Relaxed structures from a DFT study of Ge in place of Ga at the 180° domain wall on (10-10) in wurtzite GaN

They can include metastable forms and reference structures, such as a clean host or a free molecule. Learned potentials proposed many of the starting structures, and made any amorphous part.

The defect with the wall at one place (Ga107GeN108, charge +1), relaxed in r2SCAN+rVV10:
216
Lattice="10.3488 0 0 0 9.5308 0 0.0003 1.5883 24.8542" pbc="T T T"
N 2.847 2.295 0.966
Ga 4.826 2.295 0.982
N 8.021 2.295 0.965
Ga 10 2.295 0.981
N 2.847 5.472 0.965
Ga 4.826 5.472 0.981
N 8.022 5.472 0.963
Ga 10.001 5.472 0.977
N 2.847 8.649 0.966
Ga 4.826 8.648 0.982
N 8.021 8.649 0.965
Ga 10 8.648 0.981
Ga 2.22 0.706 1.849
Ga 7.394 0.706 1.849
Ga 2.22 3.883 1.849
Ga 7.394 3.884 1.848
Ga 2.22 7.06 1.849
Ga 7.394 7.06 1.848
N 0.279 0.706 1.861
N 5.454 0.706 1.862
N 0.279 3.884 1.86
N 5.454 3.884 1.862
N 0.279 7.059 1.86
N 5.454 7.06 1.862
N 2.858 0.706 3.691
Ga 4.804 0.706 3.705
N 8.032 0.706 3.69
Ga 9.979 0.706 3.704
N 2.858 3.883 3.691
Ga 4.804 3.883 3.705
N 8.032 3.883 3.69
Ga 9.979 3.884 3.704
N 2.858 7.06 3.691
Ga 4.804 7.06 3.705
N 8.032 7.06 3.69
Ga 9.979 7.06 3.704
N 0.271 2.295 4.61
Ga 2.217 2.295 4.599
N 5.445 2.295 4.61
Ga 7.392 2.295 4.599
N 0.271 5.472 4.611
Ga 2.217 5.472 4.6
N 5.445 5.472 4.611
Ga 7.392 5.472 4.599
N 0.271 8.648 4.61
Ga 2.217 8.648 4.6
N 5.445 8.648 4.611
Ga 7.392 8.648 4.599
N 2.867 2.295 6.439
N 8.041 2.295 6.439
N 2.867 5.472 6.44
N 8.041 5.472 6.439
N 2.867 8.648 6.44
N 8.041 8.648 6.439
Ga 4.807 2.295 6.455
Ga 9.982 2.295 6.455
Ga 4.807 5.472 6.455
Ga 9.982 5.472 6.456
Ga 4.807 8.648 6.455
Ga 9.982 8.648 6.455
N 0.26 0.706 7.337
Ga 2.24 0.706 7.322
N 5.435 0.706 7.335
Ga 7.414 0.706 7.321
N 0.26 3.883 7.337
Ga 2.24 3.883 7.322
N 5.434 3.883 7.336
Ga 7.414 3.883 7.322
N 0.259 7.06 7.339
Ga 2.239 7.06 7.324
N 5.435 7.06 7.336
Ga 7.414 7.06 7.322
Ga 0.329 0.706 9.274
N 2.308 0.706 9.27
Ga 5.503 0.706 9.273
N 7.483 0.706 9.269
Ga 0.329 3.883 9.275
N 2.308 3.883 9.27
Ga 5.503 3.883 9.274
N 7.483 3.883 9.269
Ga 0.328 7.06 9.278
N 2.307 7.06 9.271
Ga 5.503 7.06 9.274
N 7.483 7.06 9.27
Ga 2.937 2.295 10.141
Ga 8.11 2.295 10.141
Ga 2.936 5.471 10.143
Ga 8.11 5.471 10.143
Ga 2.936 8.649 10.143
Ga 8.11 8.649 10.143
N 4.877 2.295 10.166
N 10.051 2.295 10.17
N 4.877 5.471 10.167
N 10.051 5.469 10.171
N 4.877 8.649 10.166
N 10.051 8.65 10.171
Ga 0.359 2.295 11.995
N 2.303 2.294 11.996
Ga 5.531 2.295 11.994
N 7.477 2.295 11.994
Ga 0.356 5.47 11.998
N 2.301 5.471 11.996
Ga 5.531 5.472 11.995
N 7.477 5.471 11.996
Ga 0.356 8.65 11.998
N 2.301 8.649 11.996
Ga 5.531 8.648 11.995
N 7.477 8.649 11.996
Ga 2.943 3.884 12.897
N 4.891 3.882 12.914
Ga 8.111 3.882 12.9
N 10.063 3.876 12.926
Ga 2.94 7.06 12.9
N 4.89 7.06 12.912
Ga 8.113 7.06 12.901
N 10.063 7.06 12.914
Ga 2.942 10.236 12.897
N 4.891 10.238 12.914
Ga 8.111 10.238 12.9
N 10.063 10.244 12.926
Ga 0.365 3.902 14.738
N 2.305 3.884 14.748
Ga 5.529 3.884 14.741
N 7.484 3.879 14.749
Ga 0.358 7.06 14.736
N 2.305 7.06 14.746
Ga 5.531 7.06 14.738
N 7.48 7.06 14.746
Ga 0.365 10.219 14.739
N 2.305 10.236 14.748
Ga 5.529 10.236 14.741
N 7.484 10.241 14.749
Ga 2.943 2.295 15.636
N 4.883 2.295 15.668
Ga 8.096 2.295 15.662
N 10.086 2.295 15.725
Ga 2.951 5.476 15.655
N 4.897 5.471 15.663
Ga 8.114 5.474 15.656
N 10.065 5.472 15.664
Ga 2.951 8.645 15.655
N 4.897 8.649 15.663
Ga 8.114 8.646 15.656
N 10.065 8.648 15.664
Ge 0.354 2.295 17.495
N 2.24 2.295 17.495
Ga 5.523 2.294 17.496
N 7.475 2.294 17.495
Ga 0.365 5.486 17.481
N 2.305 5.472 17.494
Ga 5.53 5.472 17.494
N 7.486 5.468 17.497
Ga 0.365 8.635 17.482
N 2.305 8.648 17.494
Ga 5.53 8.648 17.494
N 7.486 8.652 17.497
N 10.086 3.832 18.38
Ga 2.943 3.901 18.423
N 4.883 3.879 18.409
Ga 8.096 3.88 18.411
Ga 2.95 7.06 18.416
N 4.896 7.06 18.411
Ga 8.112 7.06 18.417
N 10.066 7.06 18.411
Ga 2.943 10.22 18.423
N 4.883 10.241 18.409
Ga 8.096 10.24 18.412
N 10.086 10.289 18.381
N 2.303 3.881 20.244
N 7.482 3.882 20.239
N 2.306 7.06 20.243
N 7.478 7.06 20.244
N 2.303 10.239 20.244
N 7.482 10.238 20.239
Ga 0.362 3.877 20.271
Ga 5.526 3.883 20.254
Ga 0.359 7.06 20.253
Ga 5.527 7.06 20.254
Ga 0.362 10.243 20.272
Ga 5.525 10.237 20.254
N 10.064 5.466 21.146
N 10.063 8.653 21.146
Ga 2.951 2.295 21.167
N 4.894 2.295 21.162
Ga 8.115 2.295 21.165
N 10.062 2.295 21.161
Ga 2.948 5.474 21.165
N 4.892 5.47 21.16
Ga 8.115 5.473 21.161
Ga 2.948 8.646 21.165
N 4.892 8.65 21.16
Ga 8.115 8.647 21.161
Ga 0.35 2.295 23.021
N 2.29 2.295 22.99
Ga 5.524 2.295 23.018
N 7.464 2.295 22.989
Ga 0.349 5.47 23.011
N 2.289 5.471 22.988
Ga 5.523 5.471 23.015
N 7.465 5.47 22.988
Ga 0.349 8.649 23.011
N 2.289 8.649 22.988
Ga 5.523 8.649 23.015
N 7.465 8.649 22.988
Ga 2.916 3.883 23.885
N 4.895 3.883 23.887
Ga 8.089 3.883 23.884
N 10.068 3.884 23.884
Ga 2.915 7.06 23.884
N 4.894 7.06 23.885
Ga 8.088 7.06 23.882
N 10.067 7.06 23.877
Ga 2.916 10.236 23.885
N 4.895 10.236 23.887
Ga 8.089 10.236 23.884
N 10.068 10.236 23.884

The defect with the wall at one place (Ga107GeN108, charge +1), relaxed in r2SCAN+rVV10:
216
Lattice="10.3488 0 0 0 9.5308 0 0.0003 1.5883 24.8542" pbc="T T T"
N 2.861 2.294 0.974
Ga 4.841 2.294 0.978
N 8.037 2.294 0.975
Ga 10.016 2.294 0.982
N 2.862 5.471 0.973
Ga 4.841 5.471 0.977
N 8.037 5.471 0.974
Ga 10.015 5.471 0.979
N 2.862 8.648 0.973
Ga 4.841 8.648 0.978
N 8.037 8.648 0.974
Ga 10.015 8.648 0.979
Ga 2.234 0.705 1.847
Ga 7.408 0.705 1.847
Ga 2.235 3.883 1.847
Ga 7.408 3.883 1.847
Ga 2.234 7.059 1.845
Ga 7.407 7.059 1.846
N 0.293 0.704 1.875
N 5.468 0.705 1.871
N 0.293 3.884 1.875
N 5.468 3.883 1.871
N 0.293 7.059 1.874
N 5.467 7.059 1.87
N 2.867 0.704 3.7
Ga 4.814 0.706 3.699
N 8.043 0.704 3.701
Ga 9.988 0.704 3.702
N 2.867 3.883 3.7
Ga 4.813 3.882 3.699
N 8.044 3.883 3.7
Ga 9.988 3.884 3.702
N 2.868 7.059 3.698
Ga 4.813 7.059 3.698
N 8.041 7.059 3.7
Ga 9.985 7.059 3.699
N 0.281 2.294 4.618
Ga 2.232 2.294 4.605
N 5.455 2.294 4.616
Ga 7.404 2.294 4.604
N 0.281 5.478 4.63
Ga 2.234 5.472 4.604
N 5.453 5.471 4.618
Ga 7.402 5.47 4.601
N 0.281 8.641 4.63
Ga 2.234 8.647 4.604
N 5.453 8.647 4.619
Ga 7.402 8.648 4.601
Ga 4.813 2.294 6.442
Ga 9.987 2.294 6.44
Ga 4.816 5.47 6.445
Ga 9.979 5.452 6.443
Ga 4.815 8.649 6.445
Ga 9.979 8.667 6.442
N 2.864 2.294 6.45
N 8.039 2.294 6.451
N 2.86 5.475 6.453
N 8.039 5.47 6.452
N 2.86 8.644 6.453
N 8.039 8.649 6.452
Ga 7.401 7.06 7.342
N 0.279 0.706 7.368
Ga 2.231 0.708 7.36
N 5.447 0.705 7.367
Ga 7.393 0.71 7.359
N 0.279 3.882 7.369
Ga 2.231 3.88 7.36
N 5.448 3.883 7.367
Ga 7.394 3.879 7.359
N 0.258 7.059 7.429
Ga 2.248 7.059 7.366
N 5.462 7.059 7.372
N 2.858 0.702 9.201
Ga 4.814 0.706 9.198
N 8.039 0.705 9.198
Ga 9.979 0.72 9.185
N 2.858 3.886 9.202
Ga 4.815 3.882 9.199
N 8.039 3.882 9.198
Ga 9.98 3.869 9.186
N 2.869 7.059 9.199
Ga 4.821 7.059 9.2
N 8.104 7.06 9.2
Ge 9.99 7.059 9.2
N 0.278 2.294 10.116
Ga 2.232 2.294 10.121
N 5.448 2.293 10.115
Ga 7.394 2.294 10.12
N 0.258 5.523 10.085
Ga 2.248 5.474 10.116
N 5.461 5.475 10.114
Ga 7.401 5.454 10.128
N 0.257 8.596 10.085
Ga 2.248 8.645 10.116
N 5.461 8.643 10.113
Ga 7.401 8.666 10.128
N 2.866 2.294 11.949
N 8.038 2.293 11.948
N 2.862 5.472 11.944
N 8.041 5.473 11.949
N 2.861 8.647 11.943
N 8.04 8.645 11.949
Ga 4.817 2.294 11.958
Ga 9.985 2.294 11.957
Ga 4.818 5.471 11.958
Ga 9.982 5.478 11.976
Ga 4.818 8.647 11.958
Ga 9.981 8.642 11.976
N 0.28 3.887 12.851
Ga 2.229 3.881 12.865
N 5.452 3.884 12.865
Ga 7.396 3.88 12.869
N 0.281 7.059 12.866
Ga 2.229 7.059 12.869
N 5.45 7.059 12.867
Ga 7.392 7.059 12.871
N 0.28 10.231 12.851
Ga 2.229 10.238 12.865
N 5.452 10.235 12.865
Ga 7.396 10.239 12.869
N 2.879 3.883 14.692
Ga 4.821 3.882 14.719
N 8.055 3.883 14.692
Ga 9.995 3.884 14.715
N 2.879 7.059 14.694
Ga 4.82 7.059 14.722
N 8.054 7.059 14.694
Ga 9.994 7.059 14.725
N 2.879 10.235 14.692
Ga 4.821 10.236 14.719
N 8.055 10.235 14.693
Ga 9.995 10.235 14.715
N 0.277 2.294 15.581
Ga 2.256 2.294 15.586
N 5.449 2.294 15.589
Ga 7.429 2.294 15.588
N 0.275 5.47 15.588
Ga 2.255 5.471 15.588
N 5.449 5.47 15.591
Ga 7.428 5.47 15.589
N 0.275 8.649 15.588
Ga 2.255 8.648 15.589
N 5.449 8.648 15.591
Ga 7.428 8.648 15.589
Ga 0.343 2.294 17.535
N 2.321 2.294 17.521
Ga 5.518 2.294 17.54
N 7.497 2.294 17.523
Ga 0.343 5.47 17.54
N 2.322 5.471 17.523
Ga 5.517 5.471 17.541
N 7.497 5.471 17.524
Ga 0.343 8.648 17.54
N 2.322 8.648 17.524
Ga 5.517 8.648 17.541
N 7.497 8.648 17.525
Ga 2.949 3.882 18.407
N 4.889 3.882 18.42
Ga 8.124 3.882 18.407
N 10.064 3.881 18.418
Ga 2.949 7.059 18.408
N 4.889 7.059 18.421
Ga 8.124 7.059 18.408
N 10.064 7.059 18.419
Ga 2.949 10.237 18.407
N 4.889 10.237 18.42
Ga 8.124 10.236 18.408
N 10.064 10.237 18.418
N 2.312 3.882 20.248
N 7.486 3.882 20.249
N 2.311 7.059 20.249
N 7.486 7.059 20.249
N 2.312 10.236 20.248
N 7.486 10.236 20.249
Ga 0.365 3.882 20.262
Ga 5.539 3.882 20.263
Ga 0.365 7.059 20.263
Ga 5.539 7.059 20.263
Ga 0.365 10.237 20.262
Ga 5.539 10.237 20.263
Ga 2.952 2.294 21.157
N 4.899 2.294 21.169
Ga 8.127 2.294 21.158
N 10.073 2.294 21.169
Ga 2.952 5.47 21.157
N 4.899 5.471 21.169
Ga 8.127 5.47 21.158
N 10.073 5.47 21.169
Ga 2.952 8.648 21.157
N 4.899 8.648 21.169
Ga 8.126 8.648 21.158
N 10.073 8.648 21.168
Ga 0.362 2.294 23.014
N 2.303 2.294 22.997
Ga 5.537 2.294 23.013
N 7.477 2.294 22.998
Ga 0.362 5.47 23.014
N 2.303 5.47 22.997
Ga 5.537 5.47 23.013
N 7.477 5.47 22.998
Ga 0.362 8.648 23.013
N 2.303 8.648 22.997
Ga 5.537 8.648 23.013
N 7.477 8.648 22.998
Ga 2.93 3.882 23.881
N 4.909 3.882 23.894
Ga 8.105 3.882 23.882
N 10.085 3.882 23.897
Ga 2.93 7.059 23.88
N 4.91 7.059 23.894
Ga 8.104 7.059 23.881
N 10.084 7.059 23.895
Ga 2.93 10.236 23.88
N 4.91 10.236 23.894
Ga 8.104 10.236 23.881
N 10.084 10.236 23.895

The defect with the wall at one place (Ga107GeN108, charge +1), relaxed in r2SCAN+rVV10:
216
Lattice="10.3488 0 0 0 9.5308 0 0.0003 1.5883 24.8542" pbc="T T T"
N 2.848 2.295 0.968
Ga 4.828 2.295 0.976
N 8.023 2.295 0.968
Ga 10.002 2.295 0.976
N 2.848 5.472 0.968
Ga 4.828 5.472 0.976
N 8.023 5.472 0.968
Ga 10.002 5.472 0.976
N 2.848 8.649 0.968
Ga 4.828 8.649 0.976
N 8.023 8.649 0.967
Ga 10.002 8.649 0.975
Ga 2.221 0.707 1.843
Ga 7.395 0.707 1.842
Ga 2.221 3.884 1.844
Ga 7.395 3.884 1.843
Ga 2.221 7.061 1.843
Ga 7.395 7.06 1.842
N 0.28 0.706 1.865
N 5.455 0.707 1.864
N 0.28 3.884 1.867
N 5.455 3.884 1.865
N 0.28 7.061 1.865
N 5.455 7.061 1.864
N 2.858 0.707 3.693
Ga 4.805 0.707 3.698
N 8.032 0.707 3.692
Ga 9.979 0.707 3.699
N 2.858 3.883 3.694
Ga 4.805 3.884 3.699
N 8.033 3.884 3.693
Ga 9.979 3.883 3.702
N 2.858 7.06 3.693
Ga 4.805 7.06 3.698
N 8.033 7.06 3.692
Ga 9.979 7.061 3.699
N 0.271 2.293 4.617
Ga 2.217 2.295 4.594
N 5.444 2.295 4.613
Ga 7.391 2.295 4.593
N 0.271 5.474 4.617
Ga 2.217 5.472 4.594
N 5.445 5.472 4.613
Ga 7.391 5.472 4.593
N 0.271 8.649 4.615
Ga 2.218 8.649 4.593
N 5.444 8.649 4.613
Ga 7.391 8.649 4.591
N 2.866 2.294 6.442
N 8.041 2.294 6.441
N 2.866 5.473 6.442
N 8.041 5.473 6.441
N 2.867 8.649 6.442
Ga 4.809 8.649 6.45
N 8.04 8.649 6.438
Ga 9.978 8.649 6.448
Ga 4.808 2.295 6.45
Ga 9.979 2.295 6.452
Ga 4.808 5.472 6.45
Ga 9.979 5.472 6.452
N 0.255 0.701 7.349
Ga 2.239 0.706 7.316
N 5.435 0.706 7.339
Ga 7.413 0.706 7.314
N 0.26 3.883 7.338
Ga 2.241 3.884 7.317
N 5.434 3.884 7.336
Ga 7.412 3.884 7.316
N 0.255 7.066 7.349
Ga 2.239 7.061 7.316
N 5.435 7.061 7.339
Ga 7.413 7.061 7.314
Ga 0.337 0.724 9.274
N 2.307 0.708 9.272
Ga 5.506 0.707 9.271
N 7.494 0.702 9.268
Ga 0.33 3.884 9.268
N 2.309 3.883 9.27
Ga 5.505 3.884 9.27
N 7.485 3.884 9.267
Ga 0.337 7.043 9.274
N 2.307 7.059 9.272
Ga 5.506 7.06 9.271
N 7.494 7.065 9.268
Ga 2.946 2.299 10.142
Ga 8.108 2.297 10.142
Ga 2.945 5.468 10.142
Ga 8.108 5.47 10.142
Ga 2.939 8.649 10.121
Ga 8.094 8.649 10.149
N 4.884 2.294 10.165
N 10.051 2.296 10.168
N 4.884 5.473 10.165
N 10.051 5.471 10.168
N 4.871 8.649 10.169
N 10.075 8.649 10.231
Ga 0.367 2.309 11.986
N 2.304 2.295 11.991
Ga 5.532 2.295 11.998
N 7.484 2.291 11.993
Ga 0.367 5.458 11.986
N 2.304 5.471 11.991
Ga 5.532 5.472 11.998
N 7.484 5.476 11.993
Ge 0.359 8.649 12.001
N 2.24 8.649 11.993
Ga 5.526 8.649 11.999
N 7.475 8.649 11.991
Ga 2.947 3.883 12.912
N 4.894 3.884 12.908
Ga 8.108 3.884 12.912
N 10.064 3.883 12.909
Ga 2.941 7.042 12.919
N 4.882 7.065 12.906
Ga 8.093 7.064 12.907
N 10.085 7.112 12.879
N 4.881 10.233 12.906
Ga 8.093 10.234 12.907
N 10.085 10.186 12.879
Ga 2.941 10.255 12.919
Ga 0.361 3.883 14.75
N 2.307 3.883 14.741
Ga 5.529 3.883 14.75
N 7.479 3.883 14.742
N 2.305 7.062 14.742
N 7.483 7.061 14.736
N 2.305 10.235 14.742
N 7.483 10.236 14.736
Ga 0.365 7.066 14.768
Ga 5.528 7.061 14.75
Ga 0.365 10.231 14.768
Ga 5.528 10.237 14.75
N 10.064 2.29 15.644
N 10.064 5.477 15.644
Ga 2.945 2.297 15.669
N 4.892 2.293 15.657
Ga 8.111 2.297 15.665
Ga 2.945 5.469 15.669
N 4.892 5.473 15.657
Ga 8.112 5.47 15.665
Ga 2.948 8.649 15.671
N 4.894 8.649 15.659
Ga 8.111 8.649 15.669
N 10.063 8.649 15.658
Ga 0.352 2.294 17.498
N 2.3 2.294 17.491
Ga 5.526 2.295 17.502
N 7.476 2.294 17.491
Ga 0.352 5.473 17.499
N 2.3 5.472 17.491
Ga 5.526 5.472 17.502
N 7.476 5.473 17.491
Ga 0.353 8.649 17.508
N 2.301 8.649 17.492
Ga 5.527 8.649 17.505
N 7.476 8.649 17.492
Ga 2.938 3.883 18.415
N 4.887 3.883 18.409
Ga 8.111 3.883 18.414
N 10.061 3.883 18.401
Ga 2.939 7.06 18.417
N 4.887 7.06 18.41
Ga 8.112 7.06 18.417
N 10.061 7.059 18.408
Ga 2.939 10.238 18.417
N 4.887 10.237 18.41
Ga 8.112 10.238 18.416
N 10.061 10.238 18.408
Ga 0.347 3.883 20.25
N 2.297 3.883 20.243
N 7.472 3.883 20.242
N 2.297 7.06 20.244
N 7.472 7.06 20.244
N 2.297 10.237 20.244
N 7.472 10.237 20.244
Ga 5.522 3.883 20.253
Ga 0.348 7.06 20.253
Ga 5.522 7.06 20.254
Ga 0.348 10.238 20.253
Ga 5.522 10.237 20.254
Ga 2.94 2.295 21.158
N 4.885 2.295 21.162
Ga 8.114 2.295 21.158
N 10.06 2.296 21.16
Ga 2.939 5.471 21.159
N 4.885 5.471 21.162
Ga 8.114 5.471 21.158
N 10.06 5.471 21.16
Ga 2.94 8.649 21.159
N 4.885 8.649 21.163
Ga 8.114 8.649 21.159
N 10.06 8.649 21.161
Ga 0.347 2.295 23.009
N 2.288 2.295 22.991
Ga 5.521 2.295 23.01
N 7.462 2.295 22.991
Ga 0.347 5.471 23.009
N 2.288 5.471 22.991
Ga 5.521 5.472 23.01
N 7.462 5.472 22.991
Ga 0.347 8.648 23.009
N 2.288 8.649 22.992
Ga 5.521 8.649 23.01
N 7.462 8.649 22.992
Ga 2.915 3.883 23.879
N 4.894 3.883 23.888
Ga 8.09 3.883 23.879
N 10.069 3.883 23.888
Ga 2.915 7.06 23.879
N 4.894 7.06 23.888
Ga 8.09 7.06 23.879
N 10.069 7.06 23.888
Ga 2.915 10.237 23.879
N 4.894 10.237 23.888
Ga 8.09 10.237 23.879
N 10.069 10.237 23.887

The defect with the wall at one place (Ga107GeN108, charge +1), relaxed in r2SCAN+rVV10:
216
Lattice="10.3488 0 0 0 9.5308 0 0.0003 1.5883 24.8542" pbc="T T T"
N 2.851 2.295 0.969
Ga 4.831 2.295 0.975
N 8.026 2.295 0.968
Ga 10.005 2.295 0.977
N 2.851 5.471 0.969
Ga 4.831 5.472 0.975
N 8.026 5.472 0.968
Ga 10.005 5.471 0.976
N 2.851 8.649 0.968
Ga 4.831 8.649 0.975
N 8.026 8.649 0.968
Ga 10.005 8.649 0.975
Ga 2.224 0.706 1.845
Ga 7.399 0.706 1.844
Ga 2.224 3.883 1.846
Ga 7.399 3.883 1.845
Ga 2.224 7.06 1.845
Ga 7.399 7.06 1.844
N 0.284 0.706 1.866
N 5.458 0.706 1.863
N 0.284 3.883 1.868
N 5.458 3.883 1.864
N 0.284 7.06 1.865
N 5.458 7.06 1.863
N 2.861 0.706 3.694
Ga 4.808 0.707 3.696
N 8.036 0.706 3.693
Ga 9.981 0.706 3.698
N 2.861 3.883 3.695
Ga 4.808 3.883 3.696
N 8.037 3.883 3.694
Ga 9.982 3.883 3.702
N 2.861 7.06 3.694
Ga 4.808 7.06 3.696
N 8.036 7.06 3.693
Ga 9.981 7.061 3.698
N 0.275 2.292 4.618
Ga 2.225 2.294 4.601
N 5.45 2.295 4.611
Ga 7.4 2.295 4.6
N 0.275 5.474 4.618
Ga 2.225 5.472 4.601
N 5.45 5.472 4.611
Ga 7.4 5.472 4.6
N 0.275 8.649 4.617
Ga 2.225 8.649 4.6
N 5.449 8.649 4.611
Ga 7.398 8.649 4.599
N 2.861 2.294 6.448
Ga 4.812 2.296 6.44
N 8.037 2.294 6.446
Ga 9.986 2.293 6.447
N 2.861 5.473 6.448
Ga 4.812 5.471 6.44
N 8.037 5.472 6.446
Ga 9.986 5.473 6.447
N 2.861 8.649 6.447
Ga 4.812 8.649 6.44
N 8.035 8.649 6.445
Ga 9.982 8.649 6.444
Ga 2.22 0.706 7.344
Ga 7.391 0.707 7.342
Ga 2.22 3.883 7.346
Ga 7.393 3.883 7.345
Ga 2.22 7.06 7.344
Ga 7.391 7.06 7.342
N 0.273 0.698 7.382
N 5.446 0.706 7.362
N 0.274 3.883 7.367
N 5.448 3.883 7.362
N 0.273 7.068 7.382
N 5.446 7.06 7.362
N 2.867 0.706 9.197
Ga 4.814 0.71 9.197
N 8.042 0.704 9.191
Ga 9.972 0.722 9.205
N 2.871 3.883 9.192
Ga 4.814 3.883 9.198
N 8.044 3.883 9.191
Ga 9.982 3.883 9.198
Ga 9.972 7.044 9.205
N 2.867 7.061 9.197
Ga 4.814 7.056 9.197
N 8.041 7.062 9.191
N 0.264 2.295 10.089
Ga 2.247 2.299 10.073
N 5.437 2.295 10.087
Ga 7.414 2.296 10.07
N 0.264 5.471 10.089
Ga 2.247 5.468 10.072
N 5.437 5.472 10.087
Ga 7.414 5.47 10.07
Ga 2.266 8.649 10.06
N 5.425 8.649 10.086
Ga 7.402 8.649 10.061
N 0.251 8.648 10.151
Ga 0.335 2.307 12.018
N 2.306 2.294 12.021
Ga 5.505 2.295 12.024
N 7.493 2.291 12.017
Ga 0.335 5.459 12.018
N 2.306 5.473 12.021
Ga 5.505 5.472 12.024
N 7.493 5.475 12.017
Ge 0.352 8.648 12.024
N 2.248 8.649 12.039
Ga 5.508 8.649 12.022
N 7.487 8.649 12.006
Ga 2.942 3.883 12.905
N 4.881 3.883 12.911
Ga 8.104 3.883 12.904
N 10.049 3.883 12.916
Ga 2.941 7.041 12.919
N 4.872 7.066 12.908
Ga 8.092 7.066 12.894
N 10.073 7.113 12.88
N 4.872 10.231 12.908
Ga 8.092 10.231 12.894
N 10.073 10.184 12.88
Ga 2.941 10.256 12.919
N 2.304 3.883 14.742
N 7.475 3.883 14.741
N 2.302 7.062 14.745
N 7.482 7.062 14.733
N 2.302 10.235 14.745
N 7.482 10.235 14.733
Ga 0.361 3.883 14.757
Ga 5.529 3.883 14.755
Ga 0.365 7.066 14.775
Ga 5.531 7.061 14.755
Ga 0.365 10.231 14.775
Ga 5.531 10.236 14.754
N 10.061 2.289 15.644
N 10.061 5.477 15.644
Ga 2.941 2.298 15.668
N 4.889 2.293 15.656
Ga 8.107 2.296 15.661
Ga 2.941 5.468 15.668
N 4.889 5.474 15.656
Ga 8.107 5.471 15.661
Ga 2.945 8.649 15.671
N 4.892 8.649 15.658
Ga 8.108 8.649 15.665
N 10.06 8.649 15.659
Ga 0.35 2.293 17.5
N 2.298 2.294 17.492
Ga 5.525 2.294 17.502
N 7.475 2.293 17.489
Ga 0.35 5.473 17.5
N 2.298 5.472 17.492
Ga 5.525 5.472 17.502
N 7.475 5.473 17.489
Ga 0.352 8.649 17.51
N 2.3 8.649 17.493
Ga 5.526 8.649 17.505
N 7.474 8.648 17.491
Ga 2.937 3.883 18.416
N 4.886 3.883 18.408
Ga 8.11 3.883 18.413
N 10.06 3.883 18.401
Ga 2.938 7.059 18.417
N 4.886 7.06 18.41
Ga 8.11 7.06 18.415
N 10.06 7.059 18.408
Ga 2.938 10.238 18.417
N 4.886 10.237 18.41
Ga 8.111 10.237 18.415
N 10.06 10.238 18.408
Ga 0.347 3.883 20.25
N 2.297 3.883 20.243
N 7.472 3.883 20.242
N 2.297 7.06 20.245
N 7.472 7.06 20.244
N 2.297 10.237 20.245
N 7.472 10.237 20.243
Ga 5.521 3.883 20.252
Ga 0.347 7.06 20.254
Ga 5.522 7.06 20.254
Ga 0.347 10.238 20.254
Ga 5.522 10.237 20.254
Ga 2.94 2.295 21.159
N 4.885 2.295 21.162
Ga 8.114 2.295 21.158
N 10.06 2.296 21.161
Ga 2.94 5.471 21.159
N 4.885 5.471 21.162
Ga 8.114 5.471 21.158
N 10.06 5.471 21.161
Ga 2.94 8.649 21.159
N 4.885 8.649 21.163
Ga 8.114 8.649 21.159
N 10.06 8.649 21.162
Ga 0.348 2.295 23.009
N 2.288 2.295 22.992
Ga 5.523 2.295 23.009
N 7.463 2.295 22.991
Ga 0.348 5.471 23.009
N 2.289 5.471 22.992
Ga 5.522 5.472 23.009
N 7.463 5.471 22.991
Ga 0.348 8.648 23.01
N 2.289 8.648 22.992
Ga 5.522 8.649 23.01
N 7.463 8.648 22.992
Ga 2.917 3.883 23.88
N 4.896 3.883 23.887
Ga 8.091 3.883 23.88
N 10.071 3.883 23.888
Ga 2.916 7.06 23.88
N 4.896 7.06 23.887
Ga 8.091 7.06 23.88
N 10.071 7.06 23.888
Ga 2.917 10.237 23.879
N 4.896 10.237 23.887
Ga 8.091 10.237 23.879
N 10.071 10.237 23.887
